Relaxed surfaces of Sc6Sb5Se (C2/m)

Miller indices refer to the conventional cell with roughly a = 7.1 Å, b = 12.3 Å, c = 7.1 Å, beta = 109.5°. A slab's termination, or an adsorbate's site, needn't be the most stable one. Unless it was free, the lattice is the bulk crystal's, which may come from another functional.

A (10-1) slab with O added as an adsorbate (1 O, 15 Sb, 18 Sc and 3 Se atoms), relaxed in r2SCAN with the first 24 atoms held:
37
Lattice="8.223 0 0 0 12.3294 0 0 0 20.793" pbc="T T F"
Sb 6.156 6.165 6.029
Sb 2.038 2.063 6.08
Sb 6.173 2.082 6.113
Sb 6.173 10.247 6.113
Sb 2.038 10.267 6.08
Sc 4.127 0 6.333
Se 2.054 6.165 6.308
Sc 0.023 4.139 6.354
Sc 4.074 4.137 6.356
Sc 0.023 8.191 6.354
Sc 4.074 8.193 6.356
Sc 8.196 0 6.451
Sb 4.104 0 9.147
Se 8.215 0 9.147
Sc 2.015 2.024 9.141
Sb 4.104 4.078 9.147
Sb 8.215 4.116 9.147
Sc 6.136 6.165 9.14
Sb 8.215 8.213 9.147
Sb 4.104 8.251 9.147
Sc 2.015 10.305 9.141
Sc 6.192 2.024 9.152
Sc 2.072 6.165 9.153
Sc 6.192 10.305 9.152
Sc 0.198 0.064 11.819
Sc 4.123 4.13 11.928
Sc 8.179 4.139 11.93
Se 6.148 5.934 11.901
Sc 3.863 0.065 11.951
Sc 4.361 8.205 12.002
Sc 7.968 8.191 12.002
Sb 6.162 1.984 12.164
Sb 2.023 2.17 12.241
Sb 2.052 6.214 12.247
Sb 2.021 10.151 12.202
Sb 6.159 10.732 12.221
O 6.171 8.693 12.808

A (10-1) slab with O added as an adsorbate (1 O, 15 Sb, 18 Sc and 3 Se atoms), relaxed in r2SCAN with the first 24 atoms held:
37
Lattice="8.223 0 0 0 12.3294 0 0 0 20.793" pbc="T T F"
Sb 6.156 6.165 6.029
Sb 2.038 2.063 6.08
Sb 6.173 2.082 6.113
Sb 6.173 10.247 6.113
Sb 2.038 10.267 6.08
Sc 4.127 0 6.333
Se 2.054 6.165 6.308
Sc 0.023 4.139 6.354
Sc 4.074 4.137 6.356
Sc 0.023 8.191 6.354
Sc 4.074 8.193 6.356
Sc 8.196 0 6.451
Sb 4.104 0 9.147
Se 8.215 0 9.147
Sc 2.015 2.024 9.141
Sb 4.104 4.078 9.147
Sb 8.215 4.116 9.147
Sc 6.136 6.165 9.14
Sb 8.215 8.213 9.147
Sb 4.104 8.251 9.147
Sc 2.015 10.305 9.141
Sc 6.192 2.024 9.152
Sc 2.072 6.165 9.153
Sc 6.192 10.305 9.152
Se 6.15 6.448 11.758
Sc -0.001 8.175 11.948
Sc 4.087 8.181 11.946
Sc 0.108 12.274 11.853
Sb 6.161 1.686 11.958
Sc 3.966 12.271 11.972
Sb 2.021 2.134 12.185
Sb 2.029 10.188 12.172
Sb 6.165 10.249 12.192
Sc 4.54 4.119 12.278
Sc 7.772 4.114 12.283
Sb 2.049 6.078 12.25
O 6.151 4.128 13.339

A (10-1) slab (15 Sb, 18 Sc and 3 Se atoms), relaxed in r2SCAN with the first 24 atoms held:
36
Lattice="8.223 0 0 0 12.3294 0 0 0 20.793" pbc="T T F"
Sb 6.156 6.165 6.029
Sb 2.038 2.063 6.08
Sb 6.173 2.082 6.113
Sb 6.173 10.247 6.113
Sb 2.038 10.267 6.08
Sc 4.127 0 6.333
Se 2.054 6.165 6.308
Sc 0.023 4.139 6.354
Sc 4.074 4.137 6.356
Sc 0.023 8.191 6.354
Sc 4.074 8.193 6.356
Sc 8.196 0 6.451
Sb 4.104 0 9.147
Se 8.215 0 9.147
Sc 2.015 2.024 9.141
Sb 4.104 4.078 9.147
Sb 8.215 4.116 9.147
Sc 6.136 6.165 9.14
Sb 8.215 8.213 9.147
Sb 4.104 8.251 9.147
Sc 2.015 10.305 9.141
Sc 6.192 2.024 9.152
Sc 2.072 6.165 9.153
Sc 6.192 10.305 9.152
Sc 0.014 12.325 11.841
Sc 4.133 4.133 11.937
Sc 8.187 4.133 11.938
Sc 4.134 8.187 11.937
Sc 8.187 8.186 11.939
Se 6.155 6.156 11.987
Sc 4.081 12.325 11.96
Sb 2.036 2.076 12.181
Sb 6.171 2.058 12.209
Sb 2.036 10.242 12.177
Sb 6.172 10.261 12.213
Sb 2.052 6.16 12.27

A (131) slab with O added as an adsorbate (1 O, 15 Sb, 18 Sc and 3 Se atoms), relaxed in r2SCAN with the first 24 atoms held:
37
Lattice="9.1905 0 0 3.6783 11.0489 0 0 0 20.8226" pbc="T T F"
Sb 3.694 1.835 6.13
Sb 7.331 3.694 6.094
Sb 11.022 5.55 6.057
Sb 9.2 9.207 6.113
Sb 3.679 11.034 6.095
Sc 0.923 2.768 6.322
Se 5.52 7.372 6.333
Sc 4.589 4.638 6.368
Sc 8.223 6.467 6.373
Sc 2.803 8.274 6.371
Sc 6.441 10.098 6.399
Sc 6.432 0.921 6.471
Sb 0.936 2.755 9.13
Sc 1.839 5.525 9.149
Sc 9.146 0.019 9.155
Se 6.433 0.924 9.161
Sc 3.721 1.828 9.167
Sc 7.36 3.653 9.152
Sb 4.604 4.6 9.16
Sb 8.272 6.448 9.161
Sc 5.515 7.371 9.174
Sb 11.94 8.296 9.163
Sc 9.185 9.243 9.17
Sb 6.418 10.142 9.192
Sc 6.44 0.614 11.832
Sc 4.43 4.854 11.933
Se 1.966 5.715 11.902
Sc 10.061 2.995 11.981
Sc 8.357 6.127 12.015
Sc 2.862 8.367 11.95
Sc 6.508 10.199 11.997
Sb 0.067 0.112 12.218
Sb 3.749 1.956 12.196
Sb 9.206 9.016 12.249
Sb 6.87 3.393 12.274
Sb 5.623 7.416 12.276
O 8.769 4.295 12.787

A (131) slab with O added as an adsorbate (1 O, 15 Sb, 18 Sc and 3 Se atoms), relaxed in r2SCAN with the first 24 atoms held:
37
Lattice="9.1905 0 0 3.6783 11.0489 0 0 0 20.8226" pbc="T T F"
Sb 3.694 1.835 6.13
Sb 7.331 3.694 6.094
Sb 11.022 5.55 6.057
Sb 9.2 9.207 6.113
Sb 3.679 11.034 6.095
Sc 0.923 2.768 6.322
Se 5.52 7.372 6.333
Sc 4.589 4.638 6.368
Sc 8.223 6.467 6.373
Sc 2.803 8.274 6.371
Sc 6.441 10.098 6.399
Sc 6.432 0.921 6.471
Sb 0.936 2.755 9.13
Sc 1.839 5.525 9.149
Sc 9.146 0.019 9.155
Se 6.433 0.924 9.161
Sc 3.721 1.828 9.167
Sc 7.36 3.653 9.152
Sb 4.604 4.6 9.16
Sb 8.272 6.448 9.161
Sc 5.515 7.371 9.174
Sb 11.94 8.296 9.163
Sc 9.185 9.243 9.17
Sb 6.418 10.142 9.192
Se 1.974 5.225 11.759
Sc 6.459 1.127 11.853
Sc 0.904 2.69 11.93
Sc 4.62 4.606 11.962
Sb 9.032 9.581 11.975
Sc 6.256 10.133 12.013
Sb 3.663 1.863 12.224
Sb 7.44 3.834 12.19
Sb 12.729 11.006 12.185
Sc 8.655 6.676 12.274
Sb 5.463 7.35 12.259
Sc 11.566 8.037 12.275
O 10.119 7.333 13.333

A (131) slab (15 Sb, 18 Sc and 3 Se atoms), relaxed in r2SCAN with the first 24 atoms held:
36
Lattice="9.1905 0 0 3.6783 11.0489 0 0 0 20.8226" pbc="T T F"
Sb 3.694 1.835 6.13
Sb 7.331 3.694 6.094
Sb 11.022 5.55 6.057
Sb 9.2 9.207 6.113
Sb 3.679 11.034 6.095
Sc 0.923 2.768 6.322
Se 5.52 7.372 6.333
Sc 4.589 4.638 6.368
Sc 8.223 6.467 6.373
Sc 2.803 8.274 6.371
Sc 6.441 10.098 6.399
Sc 6.432 0.921 6.471
Sb 0.936 2.755 9.13
Sc 1.839 5.525 9.149
Sc 9.146 0.019 9.155
Se 6.433 0.924 9.161
Sc 3.721 1.828 9.167
Sc 7.36 3.653 9.152
Sb 4.604 4.6 9.16
Sb 8.272 6.448 9.161
Sc 5.515 7.371 9.174
Sb 11.94 8.296 9.163
Sc 9.185 9.243 9.17
Sb 6.418 10.142 9.192
Sc 6.433 0.927 11.852
Sc 10.103 2.797 11.926
Sc 4.549 4.622 11.952
Se 11.024 5.524 11.993
Sc 8.32 6.43 11.952
Sc 2.765 8.257 11.956
Sc 6.43 10.126 12.001
Sb 9.171 0.011 12.194
Sb 3.673 1.861 12.23
Sb 7.343 3.689 12.21
Sb 9.212 9.202 12.23
Sb 5.521 7.345 12.269
